Relaxed surfaces of Mo2P2O9 (Pnma)

Miller indices refer to the conventional cell with roughly a = 14.5 Å, b = 6.5 Å, c = 8.0 Å. A slab's termination, or an adsorbate's site, needn't be the most stable one. Unless it was free, the lattice is the bulk crystal's, which may come from another functional.

A (100) slab with OH added as an adsorbate (1 H, 8 Mo, 37 O and 8 P atoms, net moment 15 μB), relaxed in r2SCAN+U with the first 16 atoms held:
54
Lattice="6.4529 0 0 0 7.6549 0 0 0 29.3921" pbc="T T F"
O 4.848 5.032 6.226
O 1.447 2.196 6.282
P 1.539 1.243 7.369
O 2.848 0.768 7.923
O 0.425 4.894 7.911
Mo 4.883 4.929 7.875
O 0.317 0.639 8.001
O 2.887 4.911 7.991
P 1.63 4.824 8.816
O 4.922 6.517 8.999
O 4.877 3.437 9.233
O 1.597 3.579 9.675
O 1.61 6.123 9.705
Mo 3.221 7.518 9.831
Mo 0.027 7.478 9.948
O 4.873 1.156 10.198
O 1.519 0.921 10.495
P 4.851 2.68 10.556
O 3.591 2.933 11.364
O 6.07 2.977 11.414
Mo 1.6 2.729 11.549
O 6.057 6.634 11.662
O 3.565 6.699 11.687
P 4.796 6.72 12.564
O 1.656 4.158 13.099
O 1.585 1.794 13.27
O 4.806 5.485 13.547
O 4.87 0.206 13.589
P 1.581 3.079 14.188
O 2.838 3.035 15.098
O 0.346 3.116 15.063
Mo 4.823 6.51 15.203
O 0.355 6.633 15.291
O 2.848 6.702 15.265
P 1.613 6.571 16.146
O 4.748 4.804 16.395
O 1.648 5.116 16.773
Mo 3.229 3.719 16.895
Mo 0.008 3.755 16.987
O 4.84 2.349 17.111
O 4.853 7.474 17.076
O 1.603 7.617 17.225
O 1.701 2.642 17.731
P 4.853 1.037 17.956
O 6.11 1.127 18.837
O 3.625 1.094 18.869
O 3.534 4.382 18.895
Mo 1.634 1.109 19.002
O 6.065 4.482 18.977
P 4.764 4.875 19.597
O 1.663 7.035 19.732
O 1.637 1.936 20.445
H 1.74 6.919 20.688
O 4.68 5.652 20.822

A (100) slab with OH added as an adsorbate (1 H, 8 Mo, 37 O and 8 P atoms, net moment 15 μB), relaxed in r2SCAN+U with the first 16 atoms held:
54
Lattice="6.4529 0 0 0 7.6549 0 0 0 29.3921" pbc="T T F"
O 4.848 5.032 6.226
O 1.447 2.196 6.282
P 1.539 1.243 7.369
O 2.848 0.768 7.923
O 0.425 4.894 7.911
Mo 4.883 4.929 7.875
O 0.317 0.639 8.001
O 2.887 4.911 7.991
P 1.63 4.824 8.816
O 4.922 6.517 8.999
O 4.877 3.437 9.233
O 1.597 3.579 9.675
O 1.61 6.123 9.705
Mo 3.221 7.518 9.831
Mo 0.027 7.478 9.948
O 4.873 1.156 10.198
O 1.52 0.92 10.494
P 4.85 2.68 10.555
O 3.589 2.932 11.361
O 6.069 2.978 11.414
Mo 1.598 2.728 11.548
O 6.057 6.635 11.662
O 3.566 6.698 11.687
P 4.796 6.718 12.565
O 1.651 4.15 13.103
O 1.585 1.786 13.265
O 4.806 5.481 13.545
O 4.869 0.2 13.593
P 1.581 3.067 14.188
O 2.842 3.022 15.093
O 0.349 3.097 15.067
Mo 4.824 6.499 15.205
O 0.355 6.628 15.296
O 2.85 6.696 15.272
P 1.613 6.561 16.149
O 4.749 4.793 16.394
O 1.648 5.103 16.768
Mo 3.229 3.705 16.889
Mo 0.008 3.743 16.989
O 4.839 2.336 17.112
O 4.851 7.455 17.087
O 1.602 7.604 17.231
O 1.707 2.635 17.731
P 4.851 1.025 17.958
O 6.112 1.12 18.834
O 3.623 1.087 18.87
O 3.533 4.383 18.887
Mo 1.632 1.102 19.008
O 6.065 4.498 18.968
P 4.76 4.922 19.56
O 1.674 7.036 19.748
O 1.634 1.943 20.444
O 4.67 5.773 20.735
H 1.783 6.916 20.7

A (100) slab with O added as an adsorbate (8 Mo, 37 O and 8 P atoms, net moment 16 μB), relaxed in r2SCAN+U with the first 16 atoms held:
53
Lattice="6.4529 0 0 0 7.6549 0 0 0 29.3921" pbc="T T F"
O 4.848 5.032 6.226
O 1.447 2.196 6.282
P 1.539 1.243 7.369
O 2.848 0.768 7.923
O 0.425 4.894 7.911
Mo 4.883 4.929 7.875
O 0.317 0.639 8.001
O 2.887 4.911 7.991
P 1.63 4.824 8.816
O 4.922 6.517 8.999
O 4.877 3.437 9.233
O 1.597 3.579 9.675
O 1.61 6.123 9.705
Mo 3.221 7.518 9.831
Mo 0.027 7.478 9.948
O 4.873 1.156 10.198
O 1.521 0.921 10.482
P 4.852 2.68 10.555
O 3.593 2.934 11.364
O 6.072 2.973 11.413
Mo 1.602 2.714 11.544
O 3.568 6.72 11.698
O 6.059 6.653 11.673
P 4.799 6.742 12.576
O 1.589 1.71 13.22
O 1.65 4.08 13.153
O 4.871 0.226 13.604
O 4.807 5.507 13.557
P 1.573 2.953 14.193
O 0.334 2.931 15.061
O 2.83 2.869 15.102
Mo 4.821 6.524 15.223
O 2.839 6.782 15.348
O 0.364 6.729 15.385
P 1.617 6.49 16.202
O 4.743 4.758 16.324
O 1.642 4.977 16.594
Mo 3.25 3.654 16.847
Mo 6.441 3.684 16.95
O 4.828 2.296 17.072
O 4.828 7.418 17.066
O 1.64 7.256 17.521
O 1.682 2.656 17.751
P 4.851 0.989 17.945
O 6.101 1.067 18.784
O 3.539 4.368 18.82
O 3.649 1.031 18.858
Mo 1.648 1.079 18.88
O 6.075 4.483 18.904
P 4.77 4.823 19.544
O 4.665 6.196 20.315
O 1.62 1.169 20.534
O 4.711 4.803 21.117

A (100) slab with O added as an adsorbate (8 Mo, 37 O and 8 P atoms, net moment 12 μB), relaxed in r2SCAN+U with the first 16 atoms held:
53
Lattice="6.4529 0 0 0 7.6549 0 0 0 29.3921" pbc="T T F"
O 4.848 5.032 6.226
O 1.447 2.196 6.282
P 1.539 1.243 7.369
O 2.848 0.768 7.923
O 0.425 4.894 7.911
Mo 4.883 4.929 7.875
O 0.317 0.639 8.001
O 2.887 4.911 7.991
P 1.63 4.824 8.816
O 4.922 6.517 8.999
O 4.877 3.437 9.233
O 1.597 3.579 9.675
O 1.61 6.123 9.705
Mo 3.221 7.518 9.831
Mo 0.027 7.478 9.948
O 4.873 1.156 10.198
O 1.519 0.93 10.497
P 4.845 2.678 10.554
O 3.582 2.93 11.36
O 6.064 2.978 11.416
Mo 1.59 2.731 11.531
O 6.066 6.628 11.64
O 3.579 6.685 11.676
P 4.808 6.711 12.565
O 1.67 4.19 13.086
O 1.605 1.817 13.285
O 4.842 5.48 13.535
O 4.888 0.215 13.561
P 1.692 3.111 14.159
O 2.921 3.08 15.058
O 0.446 3.176 15.116
Mo 4.888 6.519 15.218
O 0.421 6.67 15.224
O 2.905 6.67 15.251
P 1.654 6.606 16.12
O 4.838 4.813 16.389
O 1.651 5.122 16.737
Mo 0.088 3.742 16.888
Mo 3.242 3.724 16.933
O 4.922 7.539 16.999
O 4.931 2.418 17.153
O 1.648 7.64 17.193
O 1.718 2.787 17.681
P 4.925 1.045 17.969
O 6.175 4.476 18.741
O 3.669 1.087 18.81
O 6.159 1.075 18.842
O 3.656 4.491 18.866
Mo 1.69 0.939 19.176
P 4.937 4.98 19.461
O 1.709 7.105 19.941
O 1.69 2.058 20.424
O 5.022 5.845 20.613

A (100) slab with O added as an adsorbate (8 Mo, 37 O and 8 P atoms, net moment 14 μB), relaxed in r2SCAN+U with the first 16 atoms held:
53
Lattice="6.4529 0 0 0 7.6549 0 0 0 29.3921" pbc="T T F"
O 4.848 5.032 6.226
O 1.447 2.196 6.282
P 1.539 1.243 7.369
O 2.848 0.768 7.923
O 0.425 4.894 7.911
Mo 4.883 4.929 7.875
O 0.317 0.639 8.001
O 2.887 4.911 7.991
P 1.63 4.824 8.816
O 4.922 6.517 8.999
O 4.877 3.437 9.233
O 1.597 3.579 9.675
O 1.61 6.123 9.705
Mo 3.221 7.518 9.831
Mo 0.027 7.478 9.948
O 4.873 1.156 10.198
O 1.519 0.926 10.496
P 4.847 2.679 10.555
O 3.586 2.933 11.362
O 6.066 2.976 11.417
Mo 1.594 2.731 11.54
O 6.061 6.628 11.648
O 3.572 6.683 11.677
P 4.8 6.7 12.563
O 1.64 4.171 13.104
O 1.614 1.801 13.273
O 4.827 5.464 13.529
O 4.874 0.191 13.58
P 1.632 3.085 14.177
O 0.391 3.082 15.091
O 2.872 3.058 15.09
Mo 4.869 6.495 15.206
O 0.398 6.64 15.234
O 2.886 6.661 15.249
P 1.639 6.576 16.12
O 4.858 4.76 16.397
O 1.645 5.097 16.72
Mo 0.063 3.703 16.941
Mo 3.23 3.704 16.925
O 4.879 7.475 17.012
O 4.873 2.352 17.154
O 1.623 7.601 17.205
O 1.635 2.769 17.643
P 4.869 0.99 17.971
O 3.613 1.021 18.818
O 6.111 1.028 18.838
O 3.6 4.444 18.844
O 6.119 4.467 18.841
Mo 1.637 0.854 19.184
P 4.857 4.898 19.533
O 1.638 7.045 19.989
O 1.645 2.01 20.397
O 4.856 5.704 20.731

A (100) slab with O added as an adsorbate (8 Mo, 37 O and 8 P atoms, net moment 14 μB), relaxed in r2SCAN+U with the first 16 atoms held:
53
Lattice="6.4529 0 0 0 7.6549 0 0 0 29.3921" pbc="T T F"
O 4.848 5.032 6.226
O 1.447 2.196 6.282
P 1.539 1.243 7.369
O 2.848 0.768 7.923
O 0.425 4.894 7.911
Mo 4.883 4.929 7.875
O 0.317 0.639 8.001
O 2.887 4.911 7.991
P 1.63 4.824 8.816
O 4.922 6.517 8.999
O 4.877 3.437 9.233
O 1.597 3.579 9.675
O 1.61 6.123 9.705
Mo 3.221 7.518 9.831
Mo 0.027 7.478 9.948
O 4.873 1.156 10.198
O 1.516 0.913 10.526
P 4.849 2.682 10.557
O 3.59 2.938 11.362
O 6.066 2.976 11.418
Mo 1.597 2.759 11.562
O 3.559 6.629 11.66
O 6.052 6.602 11.651
P 4.785 6.698 12.534
O 1.631 4.288 12.99
O 1.643 1.949 13.345
O 4.829 0.249 13.496
O 4.808 5.548 13.599
P 1.613 3.303 14.172
O 0.371 3.36 15.04
O 2.876 3.395 15.06
O 0.347 6.865 15.115
O 2.845 6.86 15.15
Mo 4.823 6.721 15.188
P 1.584 6.838 16.015
O 4.797 5.152 16.252
O 4.856 0.335 16.642
O 1.566 5.432 16.726
Mo 3.101 4.009 16.94
Mo 6.436 4.035 16.949
O 1.576 0.306 17.003
O 4.756 2.726 17.246
O 1.681 3.009 17.624
P 4.818 1.294 17.85
O 3.597 1.048 18.695
O 6.074 1.194 18.674
O 3.556 4.94 18.742
O 6.067 4.802 18.904
Mo 1.602 1.032 19.031
P 4.791 5.22 19.565
O 1.549 7.196 19.781
O 1.638 2.149 20.281
O 4.721 5.887 20.847

A (100) slab with O added as an adsorbate (8 Mo, 37 O and 8 P atoms, net moment 14 μB), relaxed in r2SCAN+U with the first 16 atoms held:
53
Lattice="6.4529 0 0 0 7.6549 0 0 0 29.3921" pbc="T T F"
O 4.848 5.032 6.226
O 1.447 2.196 6.282
P 1.539 1.243 7.369
O 2.848 0.768 7.923
O 0.425 4.894 7.911
Mo 4.883 4.929 7.875
O 0.317 0.639 8.001
O 2.887 4.911 7.991
P 1.63 4.824 8.816
O 4.922 6.517 8.999
O 4.877 3.437 9.233
O 1.597 3.579 9.675
O 1.61 6.123 9.705
Mo 3.221 7.518 9.831
Mo 0.027 7.478 9.948
O 4.873 1.156 10.198
O 1.519 0.925 10.502
P 4.847 2.679 10.555
O 3.585 2.932 11.359
O 6.066 2.978 11.416
Mo 1.592 2.735 11.544
O 6.061 6.618 11.643
O 3.571 6.673 11.672
P 4.8 6.693 12.555
O 1.64 4.195 13.087
O 1.622 1.829 13.289
O 4.828 5.46 13.527
O 4.875 0.189 13.567
P 1.638 3.127 14.177
O 0.4 3.135 15.095
O 2.88 3.12 15.089
Mo 4.874 6.503 15.197
O 0.403 6.635 15.224
O 2.891 6.661 15.246
P 1.641 6.594 16.113
O 4.868 4.79 16.413
O 1.648 5.133 16.755
Mo 0.063 3.735 16.949
Mo 3.231 3.733 16.939
O 4.887 7.512 16.977
O 4.873 2.381 17.149
O 1.619 7.647 17.173
O 1.642 2.785 17.637
P 4.872 1.013 17.951
O 3.618 1.028 18.801
O 6.111 1.042 18.825
O 3.609 4.427 18.869
O 6.127 4.44 18.871
Mo 1.64 0.871 19.159
P 4.865 4.77 19.622
O 1.641 7.053 19.95
O 1.649 2.018 20.382
O 4.862 5.399 20.921

A (100) slab (8 Mo, 36 O and 8 P atoms, net moment 16 μB), relaxed in r2SCAN+U with the first 16 atoms held:
52
Lattice="6.4529 0 0 0 7.6549 0 0 0 29.3921" pbc="T T F"
O 4.848 5.032 6.226
O 1.447 2.196 6.282
P 1.539 1.243 7.369
O 2.848 0.768 7.923
O 0.425 4.894 7.911
Mo 4.883 4.929 7.875
O 0.317 0.639 8.001
O 2.887 4.911 7.991
P 1.63 4.824 8.816
O 4.922 6.517 8.999
O 4.877 3.437 9.233
O 1.597 3.579 9.675
O 1.61 6.123 9.705
Mo 3.221 7.518 9.831
Mo 0.027 7.478 9.948
O 4.873 1.156 10.198
O 1.522 0.923 10.476
P 4.85 2.68 10.555
O 3.588 2.93 11.361
O 6.069 2.978 11.413
Mo 1.598 2.711 11.543
O 3.568 6.735 11.706
O 6.059 6.667 11.679
P 4.799 6.76 12.584
O 1.584 1.698 13.212
O 1.648 4.07 13.161
O 4.874 0.242 13.614
O 4.809 5.526 13.568
P 1.574 2.934 14.193
O 2.835 2.844 15.096
O 0.343 2.911 15.071
Mo 4.827 6.542 15.235
O 0.366 6.759 15.413
O 2.847 6.813 15.374
P 1.624 6.51 16.225
O 4.751 4.753 16.302
O 1.649 4.986 16.579
Mo 3.255 3.653 16.829
Mo 6.449 3.693 16.946
O 4.837 2.297 17.071
O 4.837 7.408 17.105
O 1.642 7.265 17.55
O 1.699 2.691 17.775
P 4.86 0.999 17.962
O 6.114 1.095 18.791
O 3.546 4.463 18.777
Mo 1.658 1.107 18.904
O 3.653 1.062 18.863
O 6.076 4.593 18.855
P 4.767 5.066 19.411
O 4.673 6.018 20.5
O 1.626 1.222 20.553

A (100) slab with O2H added as an adsorbate (1 H, 8 Mo, 38 O and 8 P atoms, net moment 15 μB), relaxed in r2SCAN+U with the first 16 atoms held:
55
Lattice="6.4529 0 0 0 7.6549 0 0 0 29.3921" pbc="T T F"
O 4.848 5.032 6.226
O 1.447 2.196 6.282
P 1.539 1.243 7.369
O 2.848 0.768 7.923
O 0.425 4.894 7.911
Mo 4.883 4.929 7.875
O 0.317 0.639 8.001
O 2.887 4.911 7.991
P 1.63 4.824 8.816
O 4.922 6.517 8.999
O 4.877 3.437 9.233
O 1.597 3.579 9.675
O 1.61 6.123 9.705
Mo 3.221 7.518 9.831
Mo 0.027 7.478 9.948
O 4.873 1.156 10.198
O 1.52 0.922 10.49
P 4.85 2.68 10.556
O 3.591 2.933 11.364
O 6.07 2.976 11.414
Mo 1.6 2.725 11.547
O 6.059 6.648 11.668
O 3.566 6.713 11.694
P 4.797 6.735 12.571
O 1.653 4.137 13.116
O 1.585 1.77 13.255
O 4.872 0.218 13.599
O 4.807 5.499 13.552
P 1.576 3.042 14.189
O 2.831 2.986 15.103
O 0.339 3.064 15.062
Mo 4.825 6.521 15.213
O 0.36 6.667 15.305
O 2.85 6.731 15.288
P 1.613 6.553 16.155
O 4.746 4.793 16.369
O 1.641 5.087 16.73
Mo 3.231 3.706 16.883
Mo 0 3.735 16.975
O 4.828 2.338 17.099
O 4.862 7.459 17.086
O 1.608 7.547 17.293
O 1.693 2.661 17.751
P 4.855 1.031 17.96
O 6.102 1.142 18.831
O 3.627 1.076 18.864
O 3.54 4.447 18.856
O 6.071 4.541 18.928
Mo 1.641 1.104 18.976
P 4.773 5.006 19.508
O 1.594 7 19.782
O 1.631 1.763 20.517
O 4.697 5.904 20.645
O 1.538 6.765 21.129
H 1.548 0.008 21.523

A (100) slab with O2H added as an adsorbate (1 H, 8 Mo, 38 O and 8 P atoms, net moment 15 μB), relaxed in r2SCAN+U with the first 16 atoms held:
55
Lattice="6.4529 0 0 0 7.6549 0 0 0 29.3921" pbc="T T F"
O 4.848 5.032 6.226
O 1.447 2.196 6.282
P 1.539 1.243 7.369
O 2.848 0.768 7.923
O 0.425 4.894 7.911
Mo 4.883 4.929 7.875
O 0.317 0.639 8.001
O 2.887 4.911 7.991
P 1.63 4.824 8.816
O 4.922 6.517 8.999
O 4.877 3.437 9.233
O 1.597 3.579 9.675
O 1.61 6.123 9.705
Mo 3.221 7.518 9.831
Mo 0.027 7.478 9.948
O 4.873 1.156 10.198
O 1.52 0.921 10.491
P 4.848 2.68 10.555
O 3.588 2.93 11.363
O 6.066 2.98 11.413
Mo 1.596 2.728 11.541
O 6.064 6.647 11.669
O 3.575 6.715 11.7
P 4.806 6.733 12.578
O 1.643 4.161 13.085
O 1.557 1.795 13.26
O 4.882 0.213 13.609
O 4.824 5.496 13.559
P 1.555 3.083 14.173
O 0.319 3.134 15.045
O 2.81 3.026 15.083
Mo 4.84 6.514 15.224
O 0.376 6.665 15.326
O 2.865 6.678 15.293
P 1.631 6.544 16.176
O 4.726 4.798 16.398
O 1.629 5.086 16.787
Mo 3.214 3.693 16.875
O 4.805 2.329 16.985
Mo 6.431 3.726 16.98
O 4.904 7.46 17.102
O 1.67 7.551 17.295
O 1.658 2.613 17.731
P 4.867 1.071 17.917
O 3.647 1.14 18.827
O 6.105 1.308 18.775
O 3.515 4.317 18.883
Mo 1.652 1.115 19.003
O 6.041 4.445 18.987
P 4.733 4.82 19.597
O 0.816 7.188 19.82
O 2.196 6.868 19.919
O 1.759 1.952 20.441
O 4.605 5.606 20.816
H 2.429 6.977 20.863

A (100) slab with O2H added as an adsorbate (1 H, 8 Mo, 38 O and 8 P atoms, net moment 13 μB), relaxed in r2SCAN+U with the first 16 atoms held:
55
Lattice="6.4529 0 0 0 7.6549 0 0 0 29.3921" pbc="T T F"
O 4.848 5.032 6.226
O 1.447 2.196 6.282
P 1.539 1.243 7.369
O 2.848 0.768 7.923
O 0.425 4.894 7.911
Mo 4.883 4.929 7.875
O 0.317 0.639 8.001
O 2.887 4.911 7.991
P 1.63 4.824 8.816
O 4.922 6.517 8.999
O 4.877 3.437 9.233
O 1.597 3.579 9.675
O 1.61 6.123 9.705
Mo 3.221 7.518 9.831
Mo 0.027 7.478 9.948
O 4.873 1.156 10.198
O 1.518 0.925 10.495
P 4.846 2.679 10.555
O 3.585 2.93 11.359
O 6.065 2.978 11.416
Mo 1.591 2.734 11.539
O 3.573 6.697 11.687
O 6.063 6.652 11.662
P 4.8 6.743 12.571
O 1.674 4.189 13.062
O 1.623 1.824 13.287
O 4.863 0.237 13.579
O 4.841 5.508 13.553
P 1.702 3.126 14.163
O 0.401 3.214 15.042
O 2.901 3.13 15.076
Mo 4.882 6.515 15.22
O 0.415 6.719 15.299
O 2.893 6.62 15.362
P 1.629 6.555 16.201
O 4.909 4.862 16.419
O 1.561 5.067 16.789
Mo 0.025 3.702 16.85
Mo 3.249 3.766 17.009
O 4.91 2.408 17.143
O 4.918 7.536 17.062
O 1.655 7.506 17.355
O 1.577 2.57 17.672
P 4.919 1.061 17.985
O 3.65 1.122 18.842
O 6.208 4.34 18.828
O 6.108 1.153 18.911
Mo 1.693 1.183 19.024
O 3.671 4.504 19.009
P 5.006 4.875 19.553
O 1.409 7.153 19.885
O 1.691 2.068 20.431
O 5.181 5.662 20.766
H 0.306 6.465 21.194
O 1.044 7.114 21.229

A (100) slab with O2H added as an adsorbate (1 H, 8 Mo, 38 O and 8 P atoms, net moment 15 μB), relaxed in r2SCAN+U with the first 16 atoms held:
55
Lattice="6.4529 0 0 0 7.6549 0 0 0 29.3921" pbc="T T F"
O 4.848 5.032 6.226
O 1.447 2.196 6.282
P 1.539 1.243 7.369
O 2.848 0.768 7.923
O 0.425 4.894 7.911
Mo 4.883 4.929 7.875
O 0.317 0.639 8.001
O 2.887 4.911 7.991
P 1.63 4.824 8.816
O 4.922 6.517 8.999
O 4.877 3.437 9.233
O 1.597 3.579 9.675
O 1.61 6.123 9.705
Mo 3.221 7.518 9.831
Mo 0.027 7.478 9.948
O 4.873 1.156 10.198
O 1.521 0.921 10.487
P 4.845 2.68 10.555
O 3.584 2.936 11.355
O 6.064 2.974 11.417
Mo 1.589 2.724 11.541
O 3.573 6.71 11.701
O 6.062 6.66 11.673
P 4.802 6.74 12.58
O 1.621 4.144 13.098
O 1.664 1.774 13.248
O 4.87 0.223 13.609
O 4.843 5.506 13.564
P 1.681 3.052 14.175
O 0.408 3.001 15.063
O 2.906 3.073 15.062
Mo 4.91 6.522 15.227
O 0.434 6.727 15.287
O 2.926 6.677 15.37
P 1.651 6.551 16.189
O 4.962 4.791 16.385
O 1.606 5.068 16.733
Mo 0.02 3.676 16.854
Mo 3.249 3.73 16.978
O 4.852 2.321 17.084
O 4.934 7.448 17.116
O 1.633 7.51 17.348
O 1.541 2.628 17.695
P 4.886 1.03 17.971
O 3.609 1.078 18.827
O 6.079 1.176 18.897
O 6.195 4.344 18.863
Mo 1.654 1.143 19.022
O 3.655 4.485 18.979
P 4.976 4.838 19.572
O 1.339 7.135 19.891
O 1.675 2.015 20.434
O 5.107 5.617 20.798
H 0.234 6.438 21.196
O 0.959 7.104 21.226

A (100) slab with O2H added as an adsorbate (1 H, 8 Mo, 38 O and 8 P atoms, net moment 15 μB), relaxed in r2SCAN+U with the first 16 atoms held:
55
Lattice="6.4529 0 0 0 7.6549 0 0 0 29.3921" pbc="T T F"
O 4.848 5.032 6.226
O 1.447 2.196 6.282
P 1.539 1.243 7.369
O 2.848 0.768 7.923
O 0.425 4.894 7.911
Mo 4.883 4.929 7.875
O 0.317 0.639 8.001
O 2.887 4.911 7.991
P 1.63 4.824 8.816
O 4.922 6.517 8.999
O 4.877 3.437 9.233
O 1.597 3.579 9.675
O 1.61 6.123 9.705
Mo 3.221 7.518 9.831
Mo 0.027 7.478 9.948
O 4.873 1.156 10.198
O 1.522 0.92 10.487
P 4.85 2.679 10.555
O 3.589 2.931 11.36
O 6.069 2.978 11.412
Mo 1.598 2.724 11.54
O 3.567 6.724 11.702
O 6.057 6.662 11.678
P 4.796 6.751 12.583
O 1.643 4.145 13.094
O 1.589 1.776 13.25
O 4.866 0.234 13.611
O 4.807 5.518 13.57
P 1.567 3.056 14.172
O 0.32 3.072 15.03
O 2.818 3.017 15.089
Mo 4.82 6.535 15.232
O 0.354 6.708 15.34
O 2.847 6.742 15.328
P 1.605 6.57 16.195
O 4.725 4.799 16.378
O 1.61 5.083 16.728
Mo 3.199 3.712 16.878
Mo 6.428 3.715 16.947
O 4.776 2.329 17.084
O 4.875 7.453 17.134
O 1.621 7.525 17.358
O 1.665 2.649 17.707
P 4.861 1.046 17.978
O 6.094 1.244 18.836
O 3.621 1.062 18.895
O 3.53 4.448 18.892
O 6.078 4.453 18.926
Mo 1.668 1.159 19.038
P 4.797 4.923 19.527
O 1.266 7.161 19.891
O 1.652 2.029 20.45
O 4.81 5.799 20.693
H 0.027 6.529 21.114
O 0.786 7.152 21.195
